Relaxed structures: Ta2VRu5

Films of Ta2VRu5 with (100) faces were cut to different thicknesses. Each has the bulk's composition, and bare surfaces. Indices refer to the conventional cell of the ordered crystal (Pbam). The in-plane lattice was held at the bulk's, and all atoms relaxed.

Ta2VRu5 (Pbam), relaxed in PBEsol:
{"group": "Pbam", "cell": {"a": 5.326, "b": 10.3, "c": 4.191}, "sites": [["Ru", "2d", 0, 0.5, 0.5], ["Ru", "4g", 0.1714, 0.1056, 0], ["Ru", "4h", 0.1147, 0.7671, 0.5], ["Ta", "4g", 0.1542, 0.359, 0], ["V", "2b", 0, 0, 0.5]]}

The (100) surface of Ta2VRu5 (Pbam), 5.3 Å film, relaxed in r2SCAN:
16
Lattice="10.3377 0 0 0 4.226 0 0 0 17.4886" pbc="T T F"
Ru 0.957 0 6.736
Ta 3.645 0 6.727
Ru 7.876 2.113 7.022
Ru 5.156 2.113 7.371
V 0.185 2.113 7.693
Ru 2.554 2.113 7.901
Ta 6.634 0 8.048
Ru 9.174 0 8.392
Ru 4.006 0 9.096
Ta 1.465 0 9.441
Ru 7.723 2.113 9.588
V 5.354 2.113 9.795
Ru 10.325 2.113 10.118
Ru 2.708 2.113 10.466
Ru 6.125 0 10.752
Ta 8.814 0 10.762

The (100) surface of Ta2VRu5 (Pbam), 5.3 Å film, relaxed in PBEsol:
16
Lattice="10.3004 0 0 0 4.1911 0 0 0 17.4886" pbc="T T F"
Ta 3.628 0 6.705
Ru 0.956 0 6.758
Ru 7.864 2.096 7.034
Ru 5.134 2.096 7.357
V 0.179 2.096 7.71
Ru 2.548 2.096 7.903
Ta 6.604 0 8.037
Ru 9.139 0 8.404
Ru 3.989 0 9.084
Ta 1.454 0 9.451
Ru 7.698 2.096 9.585
V 5.33 2.096 9.779
Ru 10.284 2.096 10.132
Ru 2.713 2.096 10.455
Ru 6.106 0 10.731
Ta 8.778 0 10.784

The (100) surface of Ta2VRu5 (Pbam), 8.0 Å film, relaxed in r2SCAN:
24
Lattice="10.3377 0 0 0 4.226 0 0 0 20.1517" pbc="T T F"
Ru 0.992 0 6.635
Ta 3.686 0 6.839
Ru 8.147 2.113 6.865
V 0 2.113 7.473
Ru 5.155 2.113 7.591
Ta 6.636 0 8.044
Ru 2.528 2.113 7.995
Ru 9.191 0 8.361
Ta 1.438 0 9.217
Ru 4.042 0 9.242
Ru 7.605 2.113 9.408
Ru 0 2.113 10.076
V 5.169 2.113 10.076
Ru 2.733 2.113 10.744
Ru 6.296 0 10.909
Ta 8.9 0 10.935
Ru 1.146 0 11.79
Ta 3.702 0 12.107
Ru 7.81 2.113 12.156
Ru 5.183 2.113 12.56
V 0 2.113 12.679
Ta 6.652 0 13.313
Ru 2.191 2.113 13.286
Ru 9.345 0 13.516

The (100) surface of Ta2VRu5 (Pbam), 8.0 Å film, relaxed in PBEsol:
24
Lattice="10.3004 0 0 0 4.1911 0 0 0 20.1517" pbc="T T F"
Ru 0.997 0 6.65
Ta 3.677 0 6.826
Ru 8.094 2.096 6.911
V 0.017 2.096 7.478
Ru 5.148 2.096 7.593
Ru 2.535 2.096 7.974
Ta 6.618 0 8.066
Ru 9.16 0 8.372
Ta 1.436 0 9.217
Ru 4.034 0 9.236
Ru 7.595 2.096 9.444
Ru 0 2.096 10.076
V 5.15 2.096 10.076
Ru 2.706 2.096 10.708
Ru 6.266 0 10.916
Ta 8.864 0 10.935
Ru 1.14 0 11.779
Ta 3.683 0 12.086
Ru 7.765 2.096 12.178
Ru 5.153 2.096 12.559
V 10.283 2.096 12.673
Ru 2.206 2.096 13.241
Ta 6.624 0 13.326
Ru 9.303 0 13.502

The (100) surface of Ta2VRu5 (Pbam), 10.7 Å film, relaxed in r2SCAN:
32
Lattice="10.3377 0 0 0 4.226 0 0 0 22.8147" pbc="T T F"
Ru 0.958 0 6.662
Ta 3.652 0 6.798
Ru 8.162 2.113 6.866
V 0.01 2.113 7.525
Ru 5.152 2.113 7.559
Ta 6.626 0 8.045
Ru 2.522 2.113 7.96
Ru 9.18 0 8.381
Ru 4.045 0 9.18
Ta 1.439 0 9.259
Ru 7.58 2.113 9.395
V 5.21 2.113 10.026
Ru 10.313 2.113 10.14
Ru 2.724 2.113 10.685
Ru 6.253 0 10.936
Ta 8.876 0 10.912
Ru 1.084 0 11.879
Ta 3.707 0 11.903
Ru 7.893 2.113 12.13
Ru 5.144 2.113 12.675
V 0.041 2.113 12.788
Ru 2.411 2.113 13.42
Ta 6.608 0 13.556
Ru 9.213 0 13.634
Ru 4.011 0 14.434
Ta 1.458 0 14.769
Ru 7.691 2.113 14.855
V 5.179 2.113 15.289
Ru 10.321 2.113 15.256
Ru 2.993 2.113 15.949
Ta 8.821 0 16.016
Ru 6.127 0 16.153

The (100) surface of Ta2VRu5 (Pbam), 10.7 Å film, relaxed in PBEsol:
32
Lattice="10.3004 0 0 0 4.1911 0 0 0 22.8147" pbc="T T F"
Ru 0.937 0 6.692
Ta 3.635 0 6.774
Ru 8.117 2.096 6.92
Ru 5.143 2.096 7.535
V 0.037 2.096 7.564
Ru 2.532 2.096 7.926
Ta 6.609 0 8.047
Ru 9.145 0 8.414
Ru 4.033 0 9.16
Ta 1.436 0 9.273
Ru 7.569 2.096 9.431
V 5.202 2.096 9.997
Ru 10.256 2.096 10.178
Ru 2.684 2.096 10.64
Ru 6.226 0 10.933
Ta 8.842 0 10.946
Ru 1.076 0 11.882
Ta 3.691 0 11.869
Ru 7.834 2.096 12.175
Ru 5.106 2.096 12.637
V 0.052 2.096 12.818
Ru 2.419 2.096 13.384
Ta 6.586 0 13.542
Ru 9.183 0 13.655
Ru 3.994 0 14.401
Ta 1.459 0 14.768
Ru 7.682 2.096 14.889
V 5.187 2.096 15.251
Ru 10.293 2.096 15.279
Ru 2.967 2.096 15.894
Ta 8.785 0 16.041
Ru 6.087 0 16.123

The (100) surface of Ta2VRu5 (Pbam), 13.3 Å film, relaxed in r2SCAN:
40
Lattice="10.3377 0 0 0 4.226 0 0 0 25.4778" pbc="T T F"
Ru 0.987 0 6.651
Ta 3.681 0 6.808
Ru 8.171 2.113 6.856
V 0.01 2.113 7.501
Ru 5.169 2.113 7.584
Ru 2.542 2.113 7.958
Ta 6.637 0 8.054
Ru 9.196 0 8.367
Ta 1.452 0 9.235
Ru 4.062 0 9.197
Ru 7.589 2.113 9.389
V 5.218 2.113 10.07
Ru 10.33 2.113 10.119
Ru 2.747 2.113 10.672
Ta 8.88 0 10.904
Ru 6.268 0 10.952
Ru 1.092 0 11.831
Ta 3.711 0 11.937
Ru 7.925 2.113 12.102
V 0 2.113 12.739
Ru 5.169 2.113 12.739
Ru 2.413 2.113 13.376
Ta 6.627 0 13.541
Ru 9.246 0 13.646
Ru 4.07 0 14.526
Ta 1.458 0 14.574
Ru 7.591 2.113 14.805
Ru 0.007 2.113 15.359
V 5.12 2.113 15.408
Ru 2.749 2.113 16.089
Ta 8.885 0 16.242
Ru 6.276 0 16.28
Ru 1.142 0 17.111
Ta 3.701 0 17.423
Ru 7.795 2.113 17.52
Ru 5.169 2.113 17.893
V 10.327 2.113 17.976
Ru 2.167 2.113 18.622
Ta 6.657 0 18.67
Ru 9.351 0 18.826

The (100) surface of Ta2VRu5 (Pbam), 13.3 Å film, relaxed in PBEsol:
40
Lattice="10.3004 0 0 0 4.1911 0 0 0 25.4778" pbc="T T F"
Ru 0.979 0 6.675
Ta 3.671 0 6.799
Ru 8.121 2.096 6.907
V 0.027 2.096 7.523
Ru 5.162 2.096 7.588
Ru 2.551 2.096 7.933
Ta 6.616 0 8.071
Ru 9.16 0 8.388
Ta 1.448 0 9.242
Ru 4.048 0 9.196
Ru 7.566 2.096 9.428
V 5.195 2.096 10.075
Ru 10.277 2.096 10.133
Ru 2.706 2.096 10.64
Ta 8.84 0 10.921
Ru 6.239 0 10.965
Ru 1.085 0 11.827
Ta 3.695 0 11.924
Ru 7.878 2.096 12.133
V 0 2.096 12.739
Ru 5.15 2.096 12.739
Ru 2.422 2.096 13.345
Ta 6.605 0 13.553
Ru 9.216 0 13.651
Ru 4.061 0 14.513
Ta 1.46 0 14.557
Ru 7.594 2.096 14.838
Ru 0.024 2.096 15.344
V 5.106 2.096 15.403
Ru 2.734 2.096 16.05
Ta 8.853 0 16.236
Ru 6.253 0 16.282
Ru 1.14 0 17.09
Ta 3.685 0 17.407
Ru 7.749 2.096 17.545
Ru 5.139 2.096 17.889
V 10.273 2.096 17.955
Ru 2.179 2.096 18.57
Ta 6.629 0 18.679
Ru 9.321 0 18.803
